Relaxed point defects in Mg2Cd3In6 (P-1)

Each is one defect in a periodic cell, named by the atoms that it adds and removes. Nearby atoms may have rearranged, and its site needn't be the most stable one. Unless it was free, the lattice is the bulk crystal's, which may come from another functional.

One interstitial H atom (Cd9HIn18Mg6), relaxed in r2SCAN with the lattice free:
34
Lattice="-6.6784 -5.0722 -0.0911 -6.7197 5.0655 -0.0766 4.8322 -6.5011 -11.6022" pbc="T T T"
Cd -3.997 -6.703 -11.658
Cd 0.402 -6.503 -11.653
Mg -6.325 -4.489 -10.679
Mg -4.083 -9.6 -10.64
Mg -1.836 -4.507 -10.612
In -6.353 -7.562 -9.802
In -4.091 -2.497 -9.762
In -1.82 -7.593 -9.692
In -8.627 -5.628 -8.611
In -4.119 -5.608 -8.61
In 0.348 -5.6 -8.507
In -4.19 -8.671 -7.485
In -6.422 -3.625 -7.53
In -1.961 -3.651 -7.44
Cd 0.159 -1.712 -6.356
Cd -2.053 -6.758 -6.311
Cd -4.297 -1.7 -6.349
Cd -4.372 -4.849 -5.493
Cd -2.159 0.237 -5.404
Cd -6.586 0.253 -5.412
In -6.7 -2.89 -4.371
In -2.228 -2.953 -4.267
In -4.424 2.196 -4.277
In -0.073 -0.976 -3.252
In -8.888 -0.909 -3.178
In -4.436 -0.891 -3.187
In -4.556 -4.079 -2.23
In -6.673 1.045 -1.99
In -2.173 1.053 -1.945
Mg -6.615 -2.039 -1.143
Mg -2.16 -1.974 -1.093
Mg -4.463 3.046 -1.119
H -9.922 1.576 -0.533
Cd -13.323 0.011 -0.17

One interstitial O atom (Cd18In36Mg12O), relaxed in r2SCAN with the lattice free:
67
Lattice="-4.5608 10.2178 0.0004 -2.1712 -1.6161 -11.584 -9.0518 -3.4777 11.1156" pbc="T T T"
In -4.589 4.46 -8.548
In -2.27 -0.732 -8.439
In -4.467 1.365 -7.486
In -6.83 6.432 -7.489
Cd -6.734 3.354 -6.501
Cd -4.514 -1.806 -6.419
Cd -6.665 0.243 -5.638
Cd -9.062 5.314 -5.503
Cd -4.51 5.232 -5.353
Cd -2.247 0.116 -5.272
In -8.865 2.277 -4.531
In -6.793 -2.948 -4.44
In -4.456 2.14 -4.318
In -6.842 7.195 -4.316
In -8.936 -0.711 -3.743
In -11.179 4.007 -3.399
In -4.574 -0.976 -3.265
In -6.673 4.175 -3.252
In -13.524 5.831 -2.596
In -11.146 1.003 -2.317
In -6.726 1.057 -2.202
In -9.135 6.195 -2.22
In -2.153 0.991 -2.057
In -4.47 6.06 -2.02
Mg -13.506 2.956 -1.492
Mg -10.668 -2.047 -1.428
Mg -7.194 -2.045 -1.372
Mg -8.969 3.163 -1.343
Mg -4.415 3.016 -1.205
Mg -6.866 8.143 -1.197
O -8.941 -1.855 -0.496
Cd -13.372 -0.056 -0.5
Cd -11.359 5.107 -0.359
Cd -4.57 -0.031 -0.23
Cd -6.82 5.157 -0.206
Cd -8.992 0.421 -0.138
Mg -11.332 2.106 0.71
Mg -6.708 2.118 0.833
Mg -9.248 7.176 0.792
Mg -2.067 2.055 0.922
Mg -8.974 -3.073 1.002
Mg -4.615 7.148 0.957
In -13.621 4.075 1.495
In -9.081 4.115 1.668
In -4.509 4.103 1.748
In -11.31 -0.934 1.752
In -6.91 9.18 1.789
In -6.687 -0.935 1.931
In -9.035 1.01 2.832
In -4.434 1.066 2.843
In -11.355 5.973 2.854
In -6.891 6.096 2.869
In -11.389 2.916 3.782
In -6.811 3.069 3.868
In -9.069 -2.18 3.953
In -9.1 8.039 4.01
Cd -11.255 -0.178 4.936
Cd -6.747 -0.111 4.924
Cd -13.638 4.858 4.861
Cd -9.088 4.905 5.024
Cd -9.027 1.855 5.86
Cd -11.356 6.788 5.908
In -8.898 -1.352 7.029
In -11.291 3.655 6.995
In -13.658 5.603 7.971
In -11.13 0.581 8.069
Cd -13.583 6.695 11.053

One interstitial N atom (Cd18In36Mg12N), relaxed in r2SCAN with the lattice free:
67
Lattice="-4.5436 10.2131 -0.1806 -2.2388 -1.4407 -11.6835 -8.867 -3.6132 11.1975" pbc="T T T"
In -4.63 4.57 -8.681
In -2.259 -0.476 -8.638
In -6.829 6.627 -7.657
In -4.504 1.535 -7.646
Cd -4.487 -1.614 -6.652
Cd -6.793 3.451 -6.599
Cd -9.023 5.405 -5.781
Cd -6.614 0.35 -5.639
Cd -2.146 0.244 -5.489
Cd -4.525 5.283 -5.448
In -6.573 -2.794 -4.646
In -8.859 2.249 -4.583
In -6.696 7.272 -4.466
In -4.362 2.221 -4.434
In -8.801 -0.786 -3.554
In -11.108 4.228 -3.582
In -4.307 -0.82 -3.427
In -6.605 4.188 -3.359
In -8.875 -4.043 -2.541
In -8.882 6.138 -2.506
In -11.13 1.139 -2.428
In -6.599 1.111 -2.273
In -2.097 1.109 -2.1
In -4.477 6.16 -2.063
Mg -10.997 -1.953 -1.593
Mg -6.6 -1.977 -1.586
Mg -13.411 3.136 -1.593
Mg -8.913 3.149 -1.443
Mg -6.842 8.202 -1.354
Mg -4.419 3.135 -1.265
Cd -11.091 -5.047 -0.481
Cd -13.356 0.054 -0.548
Cd -8.942 0.171 -0.459
Cd -11.215 5.009 -0.496
Cd -4.413 0.15 -0.281
Cd -6.809 5.167 -0.267
N -6.712 -2.816 0.255
Mg -8.721 -3.063 0.553
Mg -11.24 2.072 0.619
Mg -9.275 7.13 0.559
Mg -6.74 2.075 0.73
Mg -2.229 2.063 0.921
Mg -4.606 7.164 0.897
In -11.095 -1.047 1.385
In -13.511 4.093 1.425
In -6.732 -0.936 1.613
In -9.03 4.075 1.617
In -6.923 9.163 1.598
In -4.578 4.087 1.748
In -9.033 0.952 2.678
In -6.898 6.095 2.794
In -4.501 0.981 2.855
In -11.275 5.841 2.897
In -8.859 -2.171 3.734
In -9.179 8.042 3.719
In -11.279 2.824 3.807
In -6.774 2.932 3.848
Cd -11.116 -0.248 4.775
Cd -13.4 4.818 4.901
Cd -6.645 -0.119 4.991
Cd -8.955 4.797 4.994
Cd -8.9 1.726 5.868
Cd -11.135 6.761 5.92
In -8.781 -1.402 6.907
In -11.109 3.604 7.004
In -11.008 0.566 8.002
In -13.388 5.606 7.977

One interstitial F atom (Cd18FIn36Mg12), relaxed in r2SCAN with the lattice free:
67
Lattice="-4.7483 10.2267 0.009 -2.3059 -1.6402 -11.0837 -9.4575 -3.4942 10.5598" pbc="T T T"
In -2.391 -0.613 -8.115
In -4.772 4.5 -8.097
In -4.794 1.34 -7.102
In -7.175 6.459 -7.149
Cd -4.609 -1.731 -6.24
Cd -7.045 3.302 -6.211
Cd -9.287 5.217 -5.254
Cd -7.013 0.04 -5.239
Cd -4.669 5.251 -5.075
Cd -2.219 0.154 -5.013
In -6.763 -2.996 -4.414
In -9.248 2.015 -4.326
In -4.566 2.11 -4.112
In -6.951 7.245 -4.116
In -11.538 4.008 -3.463
In -9.348 -1.077 -3.319
In -4.543 -0.976 -3.169
In -6.964 4.084 -3.167
In -13.798 5.997 -2.674
In -11.736 1.04 -2.333
In -7.003 1.01 -2.182
In -9.375 6.101 -2.166
In -4.695 6.159 -1.978
In -2.279 1.03 -1.88
Mg -11.917 -1.915 -1.492
Mg -14.136 3.064 -1.473
Mg -7.006 -2.065 -1.409
Mg -9.401 3.037 -1.342
Mg -4.693 3.052 -1.122
Mg -7.131 8.09 -1.123
F -10.738 -3.226 -0.753
Cd -9.458 0.064 -0.368
Cd -11.878 5.109 -0.436
Cd -4.766 -0.026 -0.201
Cd -7.115 5.053 -0.172
Cd -2.42 5.144 0.011
Cd -4.948 9.868 0.094
Mg -9.4 -3.016 0.599
Mg -11.864 2.08 0.583
Mg -7.143 2.032 0.762
Mg -9.554 7.123 0.751
Mg -2.466 2.024 1.029
Mg -4.816 7.022 0.997
In -14.289 4.095 1.448
In -11.906 -0.979 1.527
In -7.183 -1.042 1.544
In -9.57 4.058 1.566
In -4.813 4.025 1.827
In -7.307 9.131 1.852
In -11.936 6.066 2.546
In -9.526 0.995 2.631
In -4.869 0.95 2.808
In -7.214 6.052 2.811
In -9.503 -2.147 3.602
In -11.906 2.977 3.588
In -9.628 8.049 3.742
In -7.204 2.949 3.767
Cd -11.786 -0.185 4.555
Cd -14.216 4.931 4.551
Cd -9.508 4.95 4.633
Cd -7.144 -0.176 4.702
Cd -11.874 6.86 5.503
Cd -9.443 1.792 5.689
In -11.747 3.819 6.607
In -9.368 -1.33 6.653
In -11.803 0.671 7.547
In -14.07 5.816 7.642

One interstitial C atom (CCd18In36Mg12), relaxed in r2SCAN with the lattice free:
67
Lattice="-4.6089 10.1477 0.0776 -2.1472 -1.6585 -11.4972 -9.1766 -3.3973 11.0262" pbc="T T T"
Cd -6.756 8.481 -11.399
In -2.164 -0.747 -8.431
In -4.513 4.31 -8.365
In -4.423 1.272 -7.385
In -6.815 6.316 -7.312
Cd -4.468 -1.827 -6.448
Cd -6.77 3.249 -6.312
Cd -6.722 0.176 -5.423
Cd -9.101 5.22 -5.394
Cd -2.209 0.156 -5.248
Cd -4.545 5.248 -5.229
In -6.723 -2.903 -4.43
In -9.009 2.144 -4.362
In -4.47 2.153 -4.247
In -6.824 7.209 -4.196
In -8.967 -0.908 -3.317
In -4.514 -0.909 -3.25
In -11.343 4.164 -3.345
In -6.77 4.114 -3.16
In -9.061 -4.049 -2.376
In -11.338 1.089 -2.311
In -9.057 6.087 -2.208
In -6.768 1.016 -2.1
In -2.206 1.078 -2.036
In -4.566 6.12 -1.967
Mg -11.283 -1.998 -1.469
Mg -13.66 3.057 -1.419
Mg -9.08 3.071 -1.269
Mg -6.776 -2.095 -1.249
Mg -4.512 3.079 -1.168
Mg -6.913 8.132 -1.102
Cd -9.133 0.114 -0.299
Cd -11.393 4.931 -0.287
Cd -4.508 0.081 -0.183
Cd -6.878 5.095 -0.101
Mg -9.028 -3.053 0.671
Mg -11.421 2.019 0.735
Mg -6.824 2.046 0.849
C -11.443 7.148 0.845
Mg -9.236 7.084 0.87
Mg -2.271 2.033 0.987
Mg -4.653 7.092 1.047
In -11.343 -1.059 1.515
In -13.742 3.954 1.61
In -6.813 -0.883 1.762
In -9.116 3.967 1.771
In -4.591 4.046 1.849
In -6.985 9.1 1.883
In -9.19 0.917 2.808
In -4.55 1 2.928
In -11.467 5.996 2.878
In -6.937 6.02 2.952
In -11.464 2.947 3.831
In -9.18 -2.123 3.871
In -6.875 2.933 3.961
In -9.205 8.016 4.046
Cd -11.403 -0.132 4.849
Cd -13.719 4.928 4.9
Cd -6.844 -0.117 4.993
Cd -9.147 4.896 5.005
Cd -9.119 1.853 5.935
Cd -11.453 6.918 6.014
In -11.441 3.857 6.942
In -9.073 -1.224 6.955
In -11.404 0.782 7.931
In -13.757 5.806 8.055
Cd -11.464 1.676 11.035

One interstitial B atom (BCd18In36Mg12), relaxed in r2SCAN with the lattice free:
67
Lattice="-4.5598 10.1813 -0.1763 -2.2757 -1.4558 -11.64 -8.9431 -3.6147 11.1083" pbc="T T T"
In -4.659 4.492 -8.634
In -2.386 -0.58 -8.52
In -4.597 1.444 -7.588
In -6.973 6.487 -7.648
Cd -6.841 3.381 -6.58
Cd -4.546 -1.682 -6.485
Cd -9.098 5.306 -5.684
Cd -6.776 0.234 -5.634
Cd -4.569 5.331 -5.478
Cd -2.279 0.21 -5.31
In -8.955 2.2 -4.57
In -6.685 -2.867 -4.474
In -6.76 7.229 -4.465
In -4.481 2.167 -4.388
In -8.897 -0.871 -3.504
In -11.215 4.209 -3.55
In -6.678 4.133 -3.401
In -4.458 -0.934 -3.304
In -11.229 1.084 -2.499
In -8.988 -4.044 -2.442
In -8.929 6.097 -2.429
In -6.69 1.019 -2.258
In -4.485 6.129 -2.152
In -2.162 1.064 -2.099
Mg -11.195 -1.983 -1.606
Mg -13.521 3.085 -1.642
Mg -8.977 3.068 -1.46
Mg -6.791 8.153 -1.378
Mg -6.738 -2.115 -1.311
Mg -4.47 3.075 -1.295
Cd -9.052 0.082 -0.46
Cd -11.271 4.949 -0.474
Cd -4.457 0.046 -0.282
Cd -6.797 5.057 -0.316
Cd -4.559 10.139 -0.164
Mg -9.124 -3.095 0.634
Mg -11.321 2.023 0.557
Mg -9.008 7.071 0.645
Mg -6.754 1.996 0.717
B -11.356 7.06 0.689
Mg -2.26 2.013 0.926
Mg -4.629 7.055 0.853
In -11.314 -1.042 1.38
In -13.664 3.926 1.415
In -6.807 -0.909 1.642
In -9.028 3.898 1.624
In -6.897 9.115 1.616
In -4.588 4.011 1.726
In -9.141 0.847 2.695
In -4.551 0.901 2.846
In -11.425 5.952 2.771
In -6.903 5.972 2.773
In -11.377 2.891 3.677
In -9.166 -2.171 3.867
In -6.808 2.867 3.869
In -9.074 7.999 3.865
Cd -13.588 4.84 4.725
Cd -11.312 -0.203 4.802
Cd -6.767 -0.255 4.922
Cd -9.022 4.808 4.871
Cd -8.956 1.701 5.837
Cd -11.227 6.773 5.82
In -11.155 3.672 6.859
In -8.849 -1.411 6.972
In -11.148 0.566 7.898
In -13.44 5.604 7.852
Cd -11.219 1.479 10.996

One interstitial Zn atom (Cd18In36Mg12Zn), relaxed in r2SCAN with the lattice free:
67
Lattice="-4.5999 10.2101 -0.2267 -2.3136 -1.4157 -11.7599 -8.8913 -3.6072 11.2122" pbc="T T T"
In -4.77 4.54 -8.788
In -2.428 -0.532 -8.64
In -7.009 6.546 -7.818
In -4.589 1.583 -7.615
Cd -4.601 -1.709 -6.564
Cd -6.682 3.565 -6.474
Cd -9.174 5.296 -5.964
Cd -6.728 0.289 -5.601
Cd -2.362 0.301 -5.547
Cd -4.494 5.418 -5.42
In -8.928 2.232 -4.606
In -6.836 7.26 -4.598
In -6.57 -2.957 -4.454
In -4.443 2.22 -4.375
In -11.167 4.251 -3.709
In -8.92 -0.895 -3.425
In -4.405 -0.894 -3.385
In -6.725 4.2 -3.399
In -11.197 1.103 -2.549
In -8.907 -4.038 -2.38
In -8.967 6.164 -2.38
In -6.714 1.059 -2.27
In -4.493 6.141 -2.2
In -2.218 0.999 -2.077
Mg -13.506 3.147 -1.794
Mg -11.223 -1.998 -1.63
Mg -9.023 3.087 -1.496
Mg -6.687 -2.047 -1.448
Mg -6.793 8.174 -1.449
Mg -4.522 3.049 -1.31
Cd -11.321 5.127 -0.566
Cd -9.023 0.032 -0.428
Cd -6.807 5.088 -0.36
Cd -4.517 0.004 -0.254
Cd -4.608 10.186 -0.27
Cd -2.311 5.076 -0.164
Mg -11.46 2.094 0.418
Mg -9.045 -3.055 0.621
Mg -9.103 7.152 0.571
Mg -6.851 2.034 0.806
Mg -4.575 7.133 0.787
Mg -2.32 2.025 0.903
In -11.366 -1.052 1.343
In -13.659 4.113 1.282
In -6.788 -1.135 1.456
In -9.169 4.114 1.488
In -4.622 4.075 1.635
In -6.889 9.198 1.555
In -9.549 1.103 2.525
In -11.459 6.053 2.541
In -6.936 6.145 2.592
In -4.385 0.993 2.948
Zn -7.069 0.75 3.416
In -9.01 -1.994 3.728
In -11.59 3.019 3.674
In -9.193 8.02 3.709
In -6.625 3.387 3.957
Cd -13.718 4.993 4.627
Cd -9.159 4.817 4.734
Cd -11.147 -0.12 4.936
Cd -6.576 -0.621 5.588
Cd -8.707 1.669 5.738
Cd -11.323 6.62 5.764
In -10.993 3.58 6.894
In -8.956 -1.599 7.085
In -13.392 5.561 7.848
In -11.056 0.557 8.009

One interstitial P atom (Cd18In36Mg12P), relaxed in r2SCAN with the lattice free:
67
Lattice="-4.5238 10.2443 -0.1756 -2.3121 -1.4866 -11.6727 -8.9501 -3.674 11.1178" pbc="T T T"
Cd -4.589 3.622 -11.699
In -2.355 -0.489 -8.588
In -4.669 4.519 -8.599
In -6.934 6.559 -7.651
In -4.646 1.457 -7.563
Cd -4.618 -1.654 -6.649
Cd -6.873 3.376 -6.495
Cd -9.124 5.3 -5.775
Cd -6.875 0.293 -5.708
Cd -2.23 0.314 -5.465
Cd -4.618 5.365 -5.528
In -6.728 -2.93 -4.528
In -9.005 2.195 -4.546
In -6.787 7.349 -4.526
In -4.348 2.33 -4.402
In -4.563 -0.707 -3.661
In -8.955 -0.878 -3.573
In -11.428 3.95 -3.601
In -6.613 4.2 -3.326
In -9.127 5.807 -2.711
In -8.916 -4.141 -2.36
In -11.247 1.019 -2.392
In -6.741 1.137 -2.315
In -2.123 1.172 -2.104
In -4.482 6.129 -2.042
Mg -11.14 -2.035 -1.596
Mg -13.647 3.024 -1.616
Mg -6.918 -2.011 -1.404
Mg -9.039 3.052 -1.408
P -8.915 8.127 -1.384
Mg -4.432 3.131 -1.254
Mg -6.423 8.255 -1.237
Cd -11.231 -5.059 -0.544
Cd -11.326 5.006 -0.471
Cd -8.997 0.005 -0.409
Cd -6.751 5.013 -0.206
Cd -4.482 0.365 -0.149
Mg -11.365 1.991 0.584
Mg -8.971 -3.135 0.68
Mg -6.844 2.034 0.767
Mg -9.013 7.085 0.941
Mg -2.193 2.072 0.969
Mg -4.565 7.071 1.014
In -11.293 -1.077 1.417
In -13.64 4.008 1.397
In -9.138 4.042 1.562
In -6.846 -1.041 1.726
In -4.534 3.989 1.825
In -6.752 9.225 1.765
In -9.137 0.924 2.649
In -11.363 6 2.719
In -4.587 0.877 2.873
In -6.844 5.912 2.883
In -9.078 -2.156 3.742
In -11.381 2.893 3.665
In -6.891 2.877 3.868
In -9.075 7.995 3.901
Cd -13.596 4.881 4.613
Cd -11.249 -0.193 4.733
Cd -9.107 4.785 4.936
Cd -6.743 -0.265 4.97
Cd -8.993 1.704 5.862
Cd -11.199 6.794 5.868
In -8.841 -1.449 6.927
In -11.345 3.543 6.863
In -13.46 5.67 7.737
In -11.072 0.563 7.965

One interstitial Al atom (AlCd18In36Mg12), relaxed in r2SCAN with the lattice free:
67
Lattice="-4.6326 10.1942 -0.2342 -2.3649 -1.4201 -11.7845 -8.8925 -3.5889 11.1976" pbc="T T T"
Cd -2.367 -1.407 -11.768
In -2.919 -0.275 -8.818
In -4.835 4.591 -8.823
In -6.98 6.765 -7.885
In -5.017 1.553 -7.675
Cd -7.106 3.548 -6.738
Cd -4.444 -1.538 -6.386
Cd -9.231 5.451 -5.944
Cd -4.67 5.117 -5.603
Cd -2.019 0.255 -5.509
Cd -6.69 0.368 -5.486
In -9.085 2.19 -4.771
In -6.654 -2.825 -4.517
In -6.945 7.1 -4.484
In -4.286 2.156 -4.433
In -11.243 4.251 -3.782
In -8.933 -0.844 -3.534
In -6.716 4.079 -3.494
In -4.358 -0.897 -3.303
In -11.189 1.102 -2.535
In -8.926 -3.99 -2.432
In -9.051 6.143 -2.422
In -6.687 1.084 -2.313
In -4.514 6.122 -2.184
In -2.179 1.071 -2.116
Mg -13.521 3.081 -1.87
Mg -11.253 -1.965 -1.659
Mg -9.013 3.108 -1.603
Mg -6.734 -2.007 -1.452
Mg -4.504 3.108 -1.364
Mg -6.835 8.167 -1.427
Cd -11.353 5.161 -0.644
Cd -9.03 0.035 -0.512
Cd -6.829 5.128 -0.398
Cd -4.514 0.02 -0.279
Cd -2.321 5.081 -0.143
Mg -11.34 2.107 0.398
Mg -9.138 7.197 0.54
Mg -9.085 -3.007 0.639
Mg -6.815 2.085 0.654
Mg -2.463 2.064 0.842
Mg -4.658 7.107 0.807
In -13.638 4.002 0.986
In -11.42 -0.916 1.303
In -9.132 4.149 1.393
In -6.866 -0.969 1.485
In -6.968 9.132 1.551
In -4.682 4.067 1.708
In -9.202 1.098 2.438
In -11.184 6.211 2.57
In -4.694 0.903 2.828
In -6.949 6.035 2.764
Al -13.936 5.804 3.103
In -11.478 3.017 3.53
In -6.952 2.902 3.799
In -9.076 8.183 3.815
In -8.808 -1.642 3.856
Cd -11.428 -0.263 4.501
Cd -9.131 4.855 4.813
Cd -6.543 -0.015 5.175
Cd -13.431 4.476 5.336
Cd -9.13 1.613 5.605
Cd -11.232 6.852 5.795
In -11.045 3.598 6.929
In -8.763 -1.378 7.034
In -11.034 0.62 7.922
In -13.413 5.675 8.01

One interstitial Cl atom (Cd18ClIn36Mg12), relaxed in r2SCAN with the lattice free:
67
Lattice="-4.522 10.4216 -0.419 -2.3965 -1.2895 -11.8786 -8.6813 -3.8585 11.2852" pbc="T T T"
In -4.697 4.769 -9.3
In -2.87 -0.786 -8.626
In -5.878 0.552 -8.166
In -3.451 2.276 -7.875
In -6.836 6.705 -7.897
Cd -6.398 3.547 -6.941
Cd -4.856 -2.103 -6.745
Cd -8.915 5.439 -6.049
Cd -4.53 5.6 -5.875
Cd -6.271 0.067 -5.279
Cd -2.697 0.002 -5.185
In -8.434 2.385 -4.951
In -6.814 -3.074 -4.714
In -4.281 2.544 -4.723
In -6.881 7.473 -4.592
In -9.092 -0.842 -4.303
In -10.977 4.376 -4.067
In -6.592 4.55 -3.628
In -11.128 1.361 -3.145
In -4.448 -1.004 -2.908
In -13.422 6.022 -2.679
In -6.492 1.275 -2.519
In -9.121 6.428 -2.437
In -4.451 6.253 -2.272
Mg -13.406 3.067 -1.961
Mg -10.793 -2.077 -1.925
Mg -7.222 -1.892 -1.949
In -2.12 0.963 -1.929
Mg -8.879 3.355 -1.916
Mg -4.348 3.207 -1.574
Cd -9.005 0.423 -1.257
Mg -6.921 8.297 -1.295
Cd -11.268 4.962 -0.808
Cd -6.825 5.31 -0.452
Cd -4.763 10.205 -0.183
Cd -4.487 0.472 -0.125
Mg -11.161 2.1 0.049
Mg -6.818 2.327 0.359
Cl -7.071 -1.952 0.522
Mg -9.463 7.151 0.606
In -10.88 -0.83 0.752
Mg -4.702 7.246 0.768
Mg -9.188 -3.343 0.869
Mg -2.022 2.244 0.919
In -13.549 4.017 1.04
In -9.099 4.137 1.267
In -4.479 4.167 1.343
In -2.945 -1.086 1.968
In -8.908 0.997 2.183
In -5.859 0.412 2.549
In -11.564 5.836 2.643
In -6.948 6.341 2.633
In -11.209 2.855 3.287
In -6.348 3.362 3.608
In -9.624 8.068 3.65
In -9.342 -2.826 4.087
Cd -8.893 4.954 4.541
Cd -7.499 -0.578 4.768
Cd -10.439 0.283 4.923
Cd -13.412 4.774 4.877
Cd -8.298 2.192 5.511
Cd -11.041 6.462 5.955
In -10.931 3.407 6.649
In -8.719 -2.102 7.154
In -10.664 0.248 7.919
In -13.227 5.369 8.064
Cd -10.821 1.314 10.8
